Relaxed structures: Y2Cu2Te

In Y2Cu2Te, a fraction x of the Te atoms was replaced by Se. Every composition used one cell of 15 atoms with 3 of these sites, and the atoms and the lattice relaxed.

Y2Cu2Te (P-6m2), relaxed in PBEsol (GPAW):
{"group": "P-6m2", "cell": {"a": 4.1, "c": 7.679}, "sites": [["Cu", "1c", "1/3", "2/3", 0], ["Cu", "1e", "2/3", "1/3", 0], ["Te", "1f", "2/3", "1/3", 0.5], ["Y", "2g", 0, 0, 0.2345]]}

Y6Cu6Te2Se (P-62m), relaxed in PBEsol (GPAW):
{"group": "P-62m", "cell": {"a": 7.062, "c": 7.584}, "sites": [["Cu", "1a", 0, 0, 0], ["Cu", "2c", "1/3", "2/3", 0], ["Cu", "3f", 0, 0.3358, 0], ["Se", "1b", 0, 0, 0.5], ["Te", "2d", "1/3", "2/3", 0.5], ["Y", "6i", 0, 0.6765, 0.2391]]}

Y6Cu6TeSe2 (P-62m), relaxed in PBEsol (GPAW):
{"group": "P-62m", "cell": {"a": 7.006, "c": 7.516}, "sites": [["Cu", "1a", 0, 0, 0], ["Cu", "2c", "1/3", "2/3", 0], ["Cu", "3f", 0, 0.3308, 0], ["Se", "2d", "1/3", "2/3", 0.5], ["Te", "1b", 0, 0, 0.5], ["Y", "6i", 0, 0.656, 0.2437]]}

Y2Cu2Se (P-6m2), relaxed in PBEsol (GPAW):
{"group": "P-6m2", "cell": {"a": 4.007, "c": 7.463}, "sites": [["Cu", "1c", "1/3", "2/3", 0], ["Cu", "1e", "2/3", "1/3", 0], ["Se", "1f", "2/3", "1/3", 0.5], ["Y", "2g", 0, 0, 0.2483]]}
